Relaxed structures: P21/m Pt6Si5(001) on Fm-3m NaBr(100)

5 cells of Pt6Si5(001) on 6 of NaBr(100), with [1-20] along [01-3]; the film is strained by −0.4% and −3.8% in the plane and +1.9% along its normal. The learned potential PET-MAD placed the film on the substrate, for up to three pairs of terminations. DFT then relaxed up to 6 Å on each side of the interface, with the rest of the substrate held and the rest of the film rigid, and the same atoms of each slab alone.

The interface (42 Br, 42 Na, 60 Pt and 50 Si atoms), relaxed in r2SCAN+rVV10:
194
Lattice="4.165 8.3299 0 -8.3299 8.3299 0 0 0 48" pbc="T T F"
Br -2.081 6.242 6.792
Br 2.084 6.242 6.792
Br -6.246 10.407 6.792
Br -2.081 10.407 6.792
Br 2.084 10.407 6.792
Br -2.081 14.572 6.792
Na -4.162 4.162 6.921
Na 0.003 4.162 6.921
Na -8.327 8.327 6.921
Na -4.162 8.327 6.921
Na 0.003 8.327 6.921
Na -4.162 12.492 6.921
Na -2.074 2.085 9.783
Br 0 4.162 9.82
Na -6.239 6.25 9.783
Na -2.074 6.25 9.783
Na 2.091 6.25 9.783
Br -4.165 8.327 9.82
Br 0 8.327 9.82
Na -6.239 10.415 9.783
Na -2.074 10.415 9.783
Br -4.165 12.492 9.82
Br 0 12.492 9.82
Br -4.165 16.657 9.82
Na 0 0 12.753
Br -2.083 2.083 12.753
Na -4.165 4.165 12.753
Na 0 4.165 12.753
Br -6.247 6.247 12.753
Br -2.083 6.247 12.753
Br 2.083 6.247 12.753
Na -4.165 8.33 12.753
Na 0 8.33 12.753
Br -6.247 10.412 12.753
Br -2.083 10.412 12.753
Na -4.165 12.495 12.753
Br 0 0 15.698
Na -2.082 2.083 15.698
Br -4.165 4.165 15.698
Br 0 4.165 15.698
Na -6.247 6.247 15.698
Na -2.083 6.247 15.698
Na 2.083 6.247 15.698
Br -4.165 8.33 15.698
Br 0 8.33 15.698
Na -6.247 10.412 15.698
Na -2.083 10.412 15.698
Br -4.165 12.495 15.698
Na 0 0 18.643
Br -2.082 2.083 18.643
Na -4.165 4.165 18.643
Na 0 4.165 18.643
Br -6.247 6.247 18.643
Br -2.083 6.247 18.643
Br 2.083 6.247 18.643
Na -4.165 8.33 18.643
Na 0 8.33 18.643
Br -6.247 10.412 18.643
Br -2.083 10.412 18.643
Na -4.165 12.495 18.643
Na -2.066 2.087 21.55
Br -8.32 8.338 21.535
Na -6.246 10.426 21.511
Br -4.141 4.195 21.642
Br -0.023 4.223 21.58
Na -2.065 6.27 21.561
Na 2.107 6.256 21.553
Br -4.121 8.313 21.614
Br -0.026 8.35 21.603
Na -2.075 10.434 21.587
Br -4.14 12.482 21.571
Na -2.092 14.578 21.566
Br -6.256 10.449 24.306
Br -2.069 2.162 24.401
Br 2.096 6.312 24.41
Br -2.114 14.522 24.448
Na -0.003 0.037 24.514
Na -4.173 4.193 24.645
Na 0.057 4.189 24.557
Na -4.324 8.375 24.563
Na 0.143 8.456 24.565
Na -4.231 12.524 24.607
Br -2.097 10.38 24.692
Br -1.992 6.509 24.918
Pt -1.353 6.971 27.449
Pt -2.208 10.44 27.468
Pt -3.043 13.658 27.525
Pt -0.591 3.653 27.554
Pt -8.075 8.637 27.566
Si -5.903 9.393 27.643
Si 1.584 4.339 27.662
Pt -3.127 4.753 27.725
Si -5.014 6.057 27.689
Pt 2.728 6.37 27.68
Si 0.842 7.685 27.69
Pt -3.985 8.133 27.736
Pt 1.899 9.74 27.659
Si 0.01 11.034 27.688
Pt -4.807 11.438 27.728
Si -2.087 8.664 29.044
Si -0.377 1.947 29.118
Si -1.25 5.264 29.128
Si -2.922 11.981 29.126
Si -3.736 15.263 29.121
Si 1.955 6.14 29.904
Pt -0.186 7.38 29.936
Si 1.214 9.541 29.928
Si -3.821 4.553 29.969
Si -4.6 7.895 30.007
Pt -6.778 9.004 30.041
Pt -0.964 10.685 29.972
Si -5.536 11.175 29.951
Pt -1.786 14.062 30.021
Pt 0.671 4.011 30.069
Pt -0.536 1.892 31.547
Pt -2.17 8.601 31.536
Pt -2.99 11.928 31.547
Pt -1.346 5.284 31.561
Pt 1.848 7.954 31.622
Pt -3.847 15.249 31.554
Pt -3.943 6.327 31.699
Pt -4.77 9.688 31.69
Pt 1.036 11.333 31.666
Pt -5.599 13.003 31.671
Si 0.476 3.959 32.49
Si -0.357 7.291 32.49
Si -7.021 8.957 32.49
Si -1.19 10.623 32.49
Si -2.023 13.955 32.49
Si -2.867 4.796 33.379
Si 2.964 6.462 33.379
Si -3.7 8.128 33.379
Si 2.131 9.794 33.379
Si -4.533 11.46 33.379
Pt 0.157 2.102 34.343
Pt -0.676 5.434 34.343
Pt -1.509 8.766 34.343
Pt -2.342 12.098 34.343
Pt -3.175 15.43 34.343
Pt 2.031 4.435 34.412
Pt -4.633 6.101 34.412
Pt 1.198 7.767 34.412
Pt -5.466 9.433 34.412
Pt 0.365 11.099 34.412
Si -1.608 3.408 35.379
Si -2.441 6.74 35.379
Si 3.39 8.406 35.379
Si -3.274 10.072 35.379
Si -4.107 13.404 35.379
Si 0.878 5.909 36.267
Si -5.786 7.575 36.267
Si 0.045 9.241 36.267
Si -6.619 10.907 36.267
Si -0.788 12.573 36.267
Pt -0.531 1.885 37.083
Pt -1.364 5.217 37.083
Pt -2.197 8.549 37.083
Pt -3.03 11.881 37.083
Pt -3.863 15.213 37.083
Pt -3.961 6.282 37.198
Pt 1.87 7.948 37.198
Pt -4.793 9.614 37.198
Pt 1.037 11.28 37.198
Pt -5.627 12.945 37.198
Pt 0.663 5.831 38.736
Pt -6.001 7.497 38.736
Pt -0.17 9.163 38.736
Pt -6.834 10.829 38.736
Pt -1.003 12.495 38.736
Si -0.657 3.674 38.823
Si -1.49 7.006 38.823
Si -8.154 8.672 38.823
Si -2.323 10.338 38.823
Si -3.156 13.67 38.823
Si -4.085 6.233 39.668
Si 1.746 7.899 39.668
Si -4.918 9.565 39.668
Si 0.913 11.231 39.668
Si -5.751 12.897 39.668
Si 0.578 2.172 41.115
Pt -1.352 3.454 41.054
Si -0.255 5.504 41.115
Pt -2.185 6.786 41.054
Si -6.919 7.17 41.115
Pt 3.646 8.452 41.054
Si -1.088 8.836 41.115
Pt -3.018 10.118 41.054
Si -1.921 12.168 41.115
Pt -3.851 13.45 41.054
Pt -3.9 4.534 41.283
Pt 1.931 6.2 41.283
Pt -4.733 7.866 41.283
Pt 1.098 9.532 41.283
Pt -5.566 11.198 41.283

The strained slab of P21/m Pt6Si5(001) alone (60 Pt and 50 Si atoms), relaxed in r2SCAN+rVV10:
110
Lattice="4.165 8.3299 0 -8.3299 8.3299 0 0 0 26.88" pbc="T T F"
Pt -0.612 3.693 6.598
Pt -1.444 7.021 6.598
Pt -8.107 8.687 6.598
Pt -2.277 10.356 6.598
Pt -3.111 13.687 6.598
Si 1.583 4.39 6.682
Si -5.081 6.056 6.683
Si 0.751 7.722 6.683
Si -5.913 9.388 6.683
Si -0.082 11.054 6.682
Pt -3.163 4.777 6.75
Pt 2.668 6.442 6.75
Pt -3.995 8.108 6.751
Pt 1.836 9.774 6.751
Pt -4.829 11.441 6.751
Si -0.428 1.985 8.159
Si -1.263 5.317 8.163
Si -2.095 8.649 8.159
Si -2.928 11.981 8.161
Si -3.763 15.313 8.162
Si -3.874 4.542 8.984
Si 1.958 6.208 8.984
Si -4.701 7.876 8.987
Si 1.132 9.543 8.988
Si -5.535 11.208 8.986
Pt 0.676 4.062 9.087
Pt -0.157 7.398 9.086
Pt -6.82 9.062 9.086
Pt -0.989 10.725 9.087
Pt -1.823 14.061 9.086
Pt -0.53 1.955 10.603
Pt -1.361 5.289 10.604
Pt -2.196 8.619 10.604
Pt -3.028 11.952 10.604
Pt -3.861 15.284 10.604
Pt -3.959 6.36 10.732
Pt 1.872 8.026 10.733
Pt -4.793 9.695 10.732
Pt 1.038 11.363 10.732
Pt -5.626 13.027 10.732
Si 0.461 3.988 11.547
Si -0.372 7.32 11.547
Si -7.036 8.986 11.547
Si -1.205 10.652 11.547
Si -2.038 13.984 11.547
Si -2.882 4.825 12.437
Si 2.949 6.491 12.437
Si -3.715 8.157 12.437
Si 2.116 9.823 12.437
Si -4.548 11.489 12.437
Pt 0.143 2.131 13.401
Pt -0.69 5.463 13.401
Pt -1.523 8.795 13.401
Pt -2.356 12.127 13.401
Pt -3.189 15.459 13.401
Pt 2.017 4.464 13.469
Pt -4.647 6.13 13.469
Pt 1.183 7.796 13.469
Pt -5.48 9.462 13.469
Pt 0.35 11.128 13.469
Si -1.622 3.437 14.436
Si -2.455 6.769 14.436
Si 3.376 8.435 14.436
Si -3.288 10.101 14.436
Si -4.121 13.433 14.436
Si 0.864 5.938 15.324
Si -5.8 7.604 15.324
Si 0.03 9.27 15.324
Si -6.633 10.936 15.324
Si -0.802 12.602 15.324
Pt -0.546 1.914 16.141
Pt -1.379 5.246 16.141
Pt -2.212 8.578 16.141
Pt -3.045 11.91 16.141
Pt -3.877 15.242 16.141
Pt -3.975 6.311 16.256
Pt 1.856 7.977 16.256
Pt -4.808 9.643 16.256
Pt 1.023 11.309 16.256
Pt -5.641 12.974 16.256
Pt 0.648 5.86 17.793
Pt -6.016 7.526 17.793
Pt -0.185 9.192 17.793
Pt -6.849 10.858 17.793
Pt -1.018 12.524 17.793
Si 0.161 0.371 17.88
Si -0.672 3.703 17.88
Si -1.505 7.035 17.88
Si -2.338 10.367 17.88
Si -3.171 13.699 17.88
Si -4.099 6.262 18.725
Si 1.732 7.928 18.725
Si -4.932 9.594 18.725
Si 0.899 11.26 18.725
Si -5.765 12.926 18.725
Pt -1.366 3.483 20.111
Pt -2.199 6.815 20.111
Pt 3.632 8.481 20.111
Pt -3.032 10.147 20.111
Pt -3.865 13.479 20.111
Si 0.564 2.201 20.173
Si -0.269 5.533 20.173
Si -6.933 7.199 20.173
Si -1.102 8.865 20.173
Si -1.935 12.197 20.173
Pt -3.914 4.563 20.341
Pt 1.917 6.229 20.341
Pt -4.747 7.895 20.341
Pt 1.084 9.561 20.341
Pt -5.58 11.227 20.341

The interface (42 Br, 42 Na, 60 Pt and 50 Si atoms), relaxed in r2SCAN+rVV10:
194
Lattice="4.165 8.3299 0 -8.3299 8.3299 0 0 0 48" pbc="T T F"
Br -2.081 6.242 6.595
Br 2.084 6.242 6.595
Br -6.246 10.407 6.595
Br -2.081 10.407 6.595
Br 2.084 10.407 6.595
Br -2.081 14.572 6.595
Na -4.162 4.162 6.725
Na 0.003 4.162 6.725
Na -8.327 8.327 6.725
Na -4.162 8.327 6.725
Na 0.003 8.327 6.725
Na -4.162 12.492 6.725
Na -2.074 2.085 9.586
Br 0 4.162 9.623
Na -6.239 6.25 9.586
Na -2.074 6.25 9.586
Na 2.091 6.25 9.586
Br -4.165 8.327 9.623
Br 0 8.327 9.623
Na -6.239 10.415 9.586
Na -2.074 10.415 9.586
Br -4.165 12.492 9.623
Br 0 12.492 9.623
Br -4.165 16.657 9.623
Na 0 0 12.556
Br -2.083 2.083 12.556
Na -4.165 4.165 12.556
Na 0 4.165 12.556
Br -6.247 6.247 12.556
Br -2.083 6.247 12.556
Br 2.083 6.247 12.556
Na -4.165 8.33 12.556
Na 0 8.33 12.556
Br -6.247 10.412 12.556
Br -2.083 10.412 12.556
Na -4.165 12.495 12.556
Br 0 0 15.501
Na -2.082 2.083 15.501
Br -4.165 4.165 15.501
Br 0 4.165 15.501
Na -6.247 6.247 15.501
Na -2.083 6.247 15.501
Na 2.083 6.247 15.501
Br -4.165 8.33 15.501
Br 0 8.33 15.501
Na -6.247 10.412 15.501
Na -2.083 10.412 15.501
Br -4.165 12.495 15.501
Na 0 0 18.446
Br -2.082 2.083 18.446
Na -4.165 4.165 18.446
Na 0 4.165 18.446
Br -6.247 6.247 18.446
Br -2.083 6.247 18.446
Br 2.083 6.247 18.446
Na -4.165 8.33 18.446
Na 0 8.33 18.446
Br -6.247 10.412 18.446
Br -2.083 10.412 18.446
Na -4.165 12.495 18.446
Na -2.1 2.102 21.315
Br -4.179 8.33 21.345
Na -2.109 14.585 21.283
Br 0.003 4.147 21.419
Na -2.062 6.231 21.383
Na 2.057 6.23 21.389
Br 0.01 8.327 21.424
Br 4.126 8.334 21.424
Na -6.276 10.409 21.397
Na -2.073 10.401 21.415
Br -4.185 12.478 21.378
Br -0.023 12.506 21.384
Br -2.228 14.586 24.124
Na -4.116 8.318 24.205
Br 2.041 10.451 24.222
Br -2.064 6.196 24.275
Na -4.126 12.407 24.312
Br 2.041 6.155 24.386
Br -6.263 10.405 24.399
Br -2.104 10.378 24.355
Na -0.113 12.542 24.364
Na -0.014 0.033 24.467
Na -0.074 8.299 24.494
Na -0.033 4.131 24.581
Pt -5.45 6.924 26.604
Si -2.385 2.543 26.923
Pt 1.555 5.638 27.254
Si 2.565 7.772 27.346
Si -3.464 6.045 27.384
Si -4.267 8.761 27.435
Pt -5.849 10.491 27.355
Pt -0.053 12.18 27.442
Si -4.911 12.592 27.381
Pt 0.611 8.944 27.451
Pt -1.255 6.818 27.728
Pt -7.779 8.504 27.666
Pt -2.68 12.946 27.692
Pt -0.273 3.027 27.753
Pt -2.096 9.772 27.903
Si -6.668 6.737 28.747
Si -0.175 5.096 28.899
Pt -4.734 14.455 29.276
Pt -2.321 4.45 29.402
Pt -3.246 7.719 29.426
Pt 2.62 9.33 29.444
Pt -4.128 11.07 29.425
Si -0.994 8.397 29.634
Si -1.892 11.701 29.6
Si 0.651 1.769 29.655
Pt 1.661 3.874 29.716
Pt -4.93 5.438 29.725
Pt 0.914 7.056 29.714
Pt -5.802 8.772 29.7
Pt 0.063 10.488 29.739
Si -2.273 2.73 31.094
Si -3.115 5.998 31.137
Si 2.73 7.624 31.111
Si -4.793 12.751 31.066
Si -4.035 9.303 31.152
Pt -0.413 1.435 31.943
Si 0.991 3.617 31.947
Si 0.12 6.865 31.915
Pt -2.048 8.09 31.924
Si -6.589 8.517 31.911
Pt -2.905 11.368 31.91
Si -1.566 13.59 31.926
Pt -1.248 4.725 31.993
Si -0.642 10.264 31.973
Pt -3.77 14.709 31.989
Pt -2.446 2.621 33.545
Pt -3.279 5.953 33.545
Pt 2.552 7.619 33.545
Pt -4.112 9.285 33.545
Pt -4.945 12.617 33.545
Pt 0.765 5.331 33.652
Pt -5.899 6.997 33.652
Pt -0.068 8.663 33.652
Pt -6.732 10.329 33.652
Pt -0.901 11.995 33.652
Si -0.627 1.335 34.466
Si -1.46 4.667 34.466
Si -2.293 7.998 34.466
Si -3.126 11.33 34.466
Si -3.959 14.662 34.466
Si 1.861 3.838 35.355
Si -4.803 5.504 35.355
Si 1.028 7.17 35.355
Si -5.636 8.836 35.355
Si 0.195 10.502 35.355
Pt -1.779 2.809 36.319
Pt -2.612 6.141 36.319
Pt 3.219 7.807 36.319
Pt -3.445 9.473 36.319
Pt -4.278 12.805 36.319
Pt 0.095 5.142 36.388
Pt -6.569 6.808 36.388
Pt -0.738 8.474 36.388
Pt -7.402 10.14 36.388
Pt -1.571 11.806 36.388
Si -3.52 4.119 37.38
Si 2.311 5.785 37.38
Si -4.353 7.451 37.38
Si 1.478 9.117 37.38
Si -5.186 10.783 37.38
Si -0.259 3.271 38.285
Si -1.092 6.603 38.285
Si -7.756 8.269 38.285
Si -1.925 9.935 38.285
Si -2.758 13.267 38.285
Pt -2.409 2.6 39.133
Pt 0.74 5.306 39.076
Pt -3.242 5.931 39.133
Pt -5.924 6.972 39.076
Pt 2.589 7.598 39.133
Pt -0.093 8.638 39.076
Pt -4.075 9.264 39.133
Pt -6.757 10.304 39.076
Pt -0.926 11.97 39.076
Pt -4.908 12.595 39.133
Pt -0.365 3.222 40.887
Si -2.634 4.34 40.92
Pt -1.198 6.554 40.887
Si -3.466 7.673 40.92
Pt -7.862 8.22 40.887
Si 2.364 9.338 40.92
Pt -2.031 9.886 40.887
Si -4.3 11.004 40.92
Pt -2.864 13.218 40.887
Si -5.133 14.336 40.92
Si 0.83 5.304 41.465
Si -5.834 6.97 41.465
Si -0.003 8.636 41.465
Si -6.667 10.302 41.465
Si -0.836 11.968 41.465

The strained slab of P21/m Pt6Si5(001) alone (60 Pt and 50 Si atoms), relaxed in r2SCAN+rVV10:
110
Lattice="4.165 8.3299 0 -8.3299 8.3299 0 0 0 28" pbc="T T F"
Si -2.468 2.526 6.836
Si -3.301 5.858 6.836
Si 2.53 7.524 6.836
Si -4.134 9.19 6.836
Si -4.967 12.522 6.836
Pt 1.472 5.479 7.042
Pt -5.192 7.145 7.042
Pt 0.639 8.811 7.042
Pt -6.025 10.477 7.042
Pt -0.194 12.143 7.042
Pt -0.327 3.207 7.449
Pt -1.16 6.539 7.449
Pt -7.824 8.204 7.449
Pt -1.993 9.871 7.449
Pt -2.826 13.203 7.449
Pt -2.418 4.395 8.991
Pt -3.251 7.727 8.991
Pt 2.58 9.393 8.991
Pt -4.084 11.059 8.991
Pt -4.917 14.391 8.991
Si 0.613 1.725 9.125
Si -0.22 5.057 9.124
Si -1.053 8.389 9.124
Si -1.886 11.721 9.125
Si -2.719 15.053 9.125
Pt 1.697 3.788 9.36
Pt -4.967 5.454 9.36
Pt 0.864 7.12 9.36
Pt -5.8 8.786 9.36
Pt 0.031 10.452 9.36
Si -2.324 2.675 10.741
Si -3.157 6.008 10.741
Si 2.674 7.674 10.741
Si -3.99 9.339 10.741
Si -4.823 12.671 10.741
Pt -0.426 1.391 11.54
Pt -1.259 4.723 11.54
Pt -2.092 8.055 11.54
Pt -2.925 11.387 11.54
Pt -3.758 14.719 11.54
Si 0.963 3.571 11.574
Si 0.13 6.903 11.574
Si -6.534 8.569 11.574
Si -0.703 10.235 11.574
Si -1.536 13.567 11.574
Pt -2.457 2.609 13.159
Pt -3.29 5.941 13.159
Pt 2.541 7.607 13.159
Pt -4.123 9.273 13.159
Pt -4.956 12.605 13.159
Pt 0.753 5.319 13.267
Pt -5.911 6.985 13.267
Pt -0.08 8.651 13.267
Pt -6.744 10.317 13.267
Pt -0.913 11.983 13.267
Si -0.639 1.322 14.08
Si -1.472 4.654 14.08
Si -2.305 7.986 14.08
Si -3.138 11.318 14.08
Si -3.971 14.65 14.08
Si 1.849 3.826 14.97
Si -4.815 5.492 14.97
Si 1.016 7.158 14.97
Si -5.648 8.823 14.97
Si 0.183 10.49 14.97
Pt -1.79 2.797 15.934
Pt -2.623 6.129 15.934
Pt 3.208 7.795 15.934
Pt -3.456 9.461 15.934
Pt -4.289 12.793 15.934
Pt 0.084 5.13 16.002
Pt -6.58 6.796 16.002
Pt -0.75 8.462 16.002
Pt -7.413 10.128 16.002
Pt -1.583 11.794 16.002
Si -3.531 4.107 16.995
Si 2.3 5.773 16.995
Si -4.364 7.439 16.995
Si 1.467 9.105 16.995
Si -5.197 10.771 16.995
Si -0.27 3.259 17.9
Si -1.103 6.591 17.9
Si -7.767 8.257 17.9
Si -1.936 9.923 17.9
Si -2.769 13.255 17.9
Pt -2.421 2.587 18.748
Pt 0.728 5.294 18.69
Pt -3.254 5.919 18.748
Pt -5.936 6.96 18.69
Pt 2.577 7.585 18.748
Pt -0.105 8.626 18.69
Pt -4.087 9.251 18.748
Pt -6.768 10.292 18.69
Pt -0.938 11.958 18.69
Pt -4.92 12.583 18.748
Pt -0.377 3.21 20.501
Si -2.645 4.328 20.535
Pt -1.21 6.542 20.501
Si -3.478 7.66 20.535
Pt -7.874 8.208 20.501
Si 2.353 9.326 20.535
Pt -2.043 9.874 20.501
Si -4.311 10.992 20.535
Pt -2.876 13.206 20.501
Si -5.144 14.324 20.535
Si 0.819 5.292 21.08
Si -5.845 6.958 21.08
Si -0.014 8.624 21.08
Si -6.678 10.29 21.08
Si -0.847 11.956 21.08

The interface (42 Br, 42 Na, 60 Pt and 50 Si atoms), relaxed in r2SCAN+rVV10:
194
Lattice="4.165 8.3299 0 -8.3299 8.3299 0 0 0 48" pbc="T T F"
Br -2.081 6.242 6.598
Br 2.084 6.242 6.598
Br -6.246 10.407 6.598
Br -2.081 10.407 6.598
Br 2.084 10.407 6.598
Br -2.081 14.572 6.598
Na -4.162 4.162 6.728
Na 0.003 4.162 6.728
Na -8.327 8.327 6.728
Na -4.162 8.327 6.728
Na 0.003 8.327 6.728
Na -4.162 12.492 6.728
Na -2.074 2.085 9.589
Br 0 4.162 9.626
Na -6.239 6.25 9.589
Na -2.074 6.25 9.589
Na 2.091 6.25 9.589
Br -4.165 8.327 9.626
Br 0 8.327 9.626
Na -6.239 10.415 9.589
Na -2.074 10.415 9.589
Br -4.165 12.492 9.626
Br 0 12.492 9.626
Br -4.165 16.657 9.626
Na 0 0 12.559
Br -2.083 2.083 12.559
Na -4.165 4.165 12.559
Na 0 4.165 12.559
Br -6.247 6.247 12.559
Br -2.083 6.247 12.559
Br 2.083 6.247 12.559
Na -4.165 8.33 12.559
Na 0 8.33 12.559
Br -6.247 10.412 12.559
Br -2.083 10.412 12.559
Na -4.165 12.495 12.559
Br 0 0 15.504
Na -2.082 2.083 15.504
Br -4.165 4.165 15.504
Br 0 4.165 15.504
Na -6.247 6.247 15.504
Na -2.083 6.247 15.504
Na 2.083 6.247 15.504
Br -4.165 8.33 15.504
Br 0 8.33 15.504
Na -6.247 10.412 15.504
Na -2.083 10.412 15.504
Br -4.165 12.495 15.504
Na 0 0 18.449
Br -2.082 2.083 18.449
Na -4.165 4.165 18.449
Na 0 4.165 18.449
Br -6.247 6.247 18.449
Br -2.083 6.247 18.449
Br 2.083 6.247 18.449
Na -4.165 8.33 18.449
Na 0 8.33 18.449
Br -6.247 10.412 18.449
Br -2.083 10.412 18.449
Na -4.165 12.495 18.449
Na -2.073 2.079 21.34
Br -4.162 4.178 21.315
Br 0.016 8.31 21.349
Br 0.022 4.168 21.414
Na 2.099 6.24 21.36
Na -6.255 6.268 21.383
Na -2.085 6.259 21.363
Br -4.167 8.362 21.402
Na -6.241 10.42 21.39
Na -2.091 10.435 21.389
Br 4.16 8.329 21.457
Br -4.182 12.515 21.467
Na -4.141 4.215 24.164
Br -2.051 6.266 24.248
Na -0.079 8.355 24.226
Br 2.039 10.346 24.19
Br -6.212 6.337 24.266
Br -2.024 10.472 24.289
Na -0.177 4.104 24.385
Na -4.048 8.399 24.392
Br -6.243 10.492 24.423
Br 1.993 6.138 24.494
Na 4.106 8.338 24.555
Na -4.012 12.529 24.614
Si 2.1 5.956 27.16
Si -5.83 10.777 27.216
Si -4.038 4.187 27.323
Si -5.152 7.48 27.431
Si 0.754 9.149 27.376
Si -1.641 8.436 27.691
Si -3.336 15.095 27.744
Pt 2.896 8.097 27.838
Pt -4.531 12.736 27.8
Pt -2.19 2.782 27.945
Pt -3.117 6.312 27.881
Pt -3.917 9.534 27.867
Si 0.273 1.856 27.998
Si -0.116 5.342 28.01
Si -2.119 11.906 28.067
Pt -0.94 7.007 29.539
Pt -1.702 10.035 29.524
Pt -0.059 3.601 29.642
Pt -2.631 13.711 29.641
Pt 1.769 5.866 29.734
Pt -7.53 8.434 29.66
Pt -5.711 10.82 29.731
Pt -4.091 4.153 29.76
Pt -4.857 7.533 29.808
Pt 0.98 9.146 29.771
Si -2.22 2.886 30.495
Si -3.032 6.186 30.466
Si 2.805 7.866 30.525
Si -3.865 9.563 30.506
Si -4.735 12.866 30.48
Si 0.205 5.371 31.426
Si -0.63 8.695 31.44
Si -7.301 10.326 31.387
Si -1.502 12.013 31.398
Si -6.446 7.03 31.479
Pt -0.704 3.314 32.44
Pt -3.418 4.348 32.442
Pt 2.419 6.01 32.433
Pt -1.539 6.653 32.425
Pt -2.379 10.006 32.434
Pt -5.09 11.019 32.442
Pt -4.235 7.688 32.468
Pt -8.216 8.32 32.477
Pt 1.58 9.355 32.452
Pt -3.22 13.303 32.453
Si 1.471 3.979 33.43
Si -5.193 5.645 33.43
Si 0.638 7.311 33.43
Si -6.026 8.977 33.43
Si -0.195 10.643 33.43
Si -1.041 1.482 34.318
Si -1.874 4.814 34.318
Si -2.707 8.146 34.318
Si -3.54 11.478 34.318
Si -4.373 14.81 34.318
Pt -4.093 4.15 35.133
Pt 1.738 5.816 35.133
Pt -4.926 7.482 35.133
Pt 0.905 9.148 35.133
Pt -5.758 10.814 35.133
Pt -0.053 3.529 35.238
Pt -0.886 6.861 35.238
Pt -7.55 8.527 35.238
Pt -1.719 10.193 35.238
Pt -2.552 13.525 35.238
Pt -1.268 1.398 36.837
Pt -2.101 4.73 36.837
Si -4.324 5.879 36.825
Si 1.507 7.545 36.825
Pt -2.934 8.062 36.837
Si -5.157 9.211 36.825
Si 0.674 10.877 36.825
Pt -3.767 11.394 36.837
Si -5.99 12.543 36.825
Pt -4.6 14.726 36.837
Si -0.227 3.437 37.663
Si -1.06 6.769 37.663
Si -7.723 8.435 37.663
Si -1.893 10.101 37.663
Si -2.725 13.433 37.663
Pt 1.586 3.993 39.038
Pt -5.078 5.659 39.038
Pt 0.753 7.325 39.038
Pt -5.911 8.991 39.038
Pt -0.08 10.657 39.038
Si -3.163 4.387 39.342
Si 2.667 6.053 39.342
Si -3.996 7.719 39.342
Si 1.834 9.385 39.342
Si -4.83 11.051 39.342
Pt -0.134 1.711 39.41
Pt -0.967 5.043 39.41
Pt -1.8 8.375 39.41
Pt -2.633 11.707 39.41
Pt -3.466 15.039 39.41
Pt -2.196 2.902 40.98
Pt -3.029 6.234 40.98
Pt 2.803 7.9 40.98
Pt -3.861 9.566 40.98
Pt -4.694 12.898 40.98
Pt 1.048 5.652 41.411
Pt -5.616 7.318 41.411
Pt 0.215 8.984 41.411
Pt -6.449 10.65 41.411
Pt -0.618 12.316 41.411
Si -0.032 3.604 41.475
Si -0.865 6.936 41.475
Si -7.529 8.602 41.475
Si -1.698 10.268 41.475
Si -2.531 13.6 41.475

The strained slab of P21/m Pt6Si5(001) alone (60 Pt and 50 Si atoms), relaxed in r2SCAN+rVV10:
110
Lattice="4.165 8.3299 0 -8.3299 8.3299 0 0 0 28" pbc="T T F"
Si -4.156 4.202 6.933
Si 1.675 5.868 6.933
Si -4.989 7.534 6.933
Si 0.842 9.2 6.933
Si -5.822 10.866 6.933
Si 0.165 1.846 7.446
Si -0.668 5.178 7.446
Si -1.501 8.51 7.446
Si -2.334 11.842 7.446
Si -3.167 15.174 7.446
Pt -2.158 2.935 7.5
Pt -2.991 6.267 7.5
Pt 2.84 7.933 7.5
Pt -3.824 9.599 7.5
Pt -4.657 12.931 7.5
Pt -0.06 3.587 9.201
Pt -0.893 6.919 9.201
Pt -7.557 8.585 9.201
Pt -1.726 10.251 9.201
Pt -2.559 13.583 9.201
Pt -4.04 4.202 9.351
Pt 1.791 5.868 9.351
Pt -4.873 7.534 9.351
Pt 0.958 9.2 9.351
Pt -5.706 10.866 9.351
Si -2.203 2.902 10.097
Si -3.036 6.234 10.097
Si 2.795 7.9 10.097
Si -3.869 9.566 10.097
Si -4.702 12.898 10.097
Si 0.21 5.371 11.015
Si -6.454 7.037 11.015
Si -0.623 8.703 11.015
Si -7.287 10.369 11.015
Si -1.456 12.035 11.015
Pt -0.699 3.337 12.042
Pt -3.405 4.367 12.041
Pt 2.425 6.034 12.041
Pt -1.532 6.668 12.042
Pt -4.238 7.699 12.041
Pt -8.196 8.334 12.042
Pt 1.593 9.366 12.041
Pt -2.365 10 12.042
Pt -5.071 11.031 12.041
Pt -3.198 13.332 12.042
Si 1.482 3.997 13.023
Si -5.182 5.663 13.023
Si 0.649 7.329 13.023
Si -6.015 8.995 13.023
Si -0.184 10.661 13.023
Si -1.03 1.5 13.911
Si -1.863 4.832 13.911
Si -2.696 8.164 13.911
Si -3.529 11.496 13.911
Si -4.362 14.828 13.911
Pt -4.082 4.168 14.726
Pt 1.749 5.834 14.726
Pt -4.915 7.5 14.726
Pt 0.916 9.166 14.726
Pt -5.747 10.832 14.726
Pt -0.042 3.547 14.831
Pt -0.875 6.879 14.831
Pt -7.539 8.545 14.831
Pt -1.708 10.211 14.831
Pt -2.541 13.543 14.831
Pt -1.257 1.416 16.431
Pt -2.09 4.748 16.431
Si -4.313 5.897 16.418
Si 1.518 7.563 16.418
Pt -2.923 8.08 16.431
Si -5.146 9.229 16.418
Si 0.685 10.895 16.418
Pt -3.756 11.412 16.431
Si -5.979 12.561 16.418
Pt -4.589 14.744 16.431
Si -0.216 3.455 17.256
Si -1.049 6.787 17.256
Si -7.713 8.453 17.256
Si -1.882 10.119 17.256
Si -2.714 13.451 17.256
Pt 1.597 4.011 18.631
Pt -5.067 5.677 18.631
Pt 0.764 7.343 18.631
Pt -5.9 9.009 18.631
Pt -0.069 10.675 18.631
Si -3.152 4.405 18.935
Si 2.678 6.071 18.935
Si -3.985 7.737 18.935
Si 1.845 9.403 18.935
Si -4.818 11.069 18.935
Pt -0.123 1.729 19.004
Pt -0.956 5.061 19.004
Pt -1.789 8.393 19.004
Pt -2.622 11.725 19.004
Pt -3.455 15.057 19.004
Pt -2.184 2.92 20.573
Pt -3.018 6.252 20.573
Pt 2.813 7.918 20.573
Pt -3.85 9.584 20.573
Pt -4.683 12.916 20.573
Pt 1.059 5.67 21.005
Pt -5.605 7.336 21.005
Pt 0.226 9.002 21.005
Pt -6.438 10.668 21.005
Pt -0.607 12.334 21.005
Si -0.021 3.622 21.069
Si -0.854 6.954 21.069
Si -7.518 8.62 21.069
Si -1.687 10.286 21.069
Si -2.52 13.618 21.069
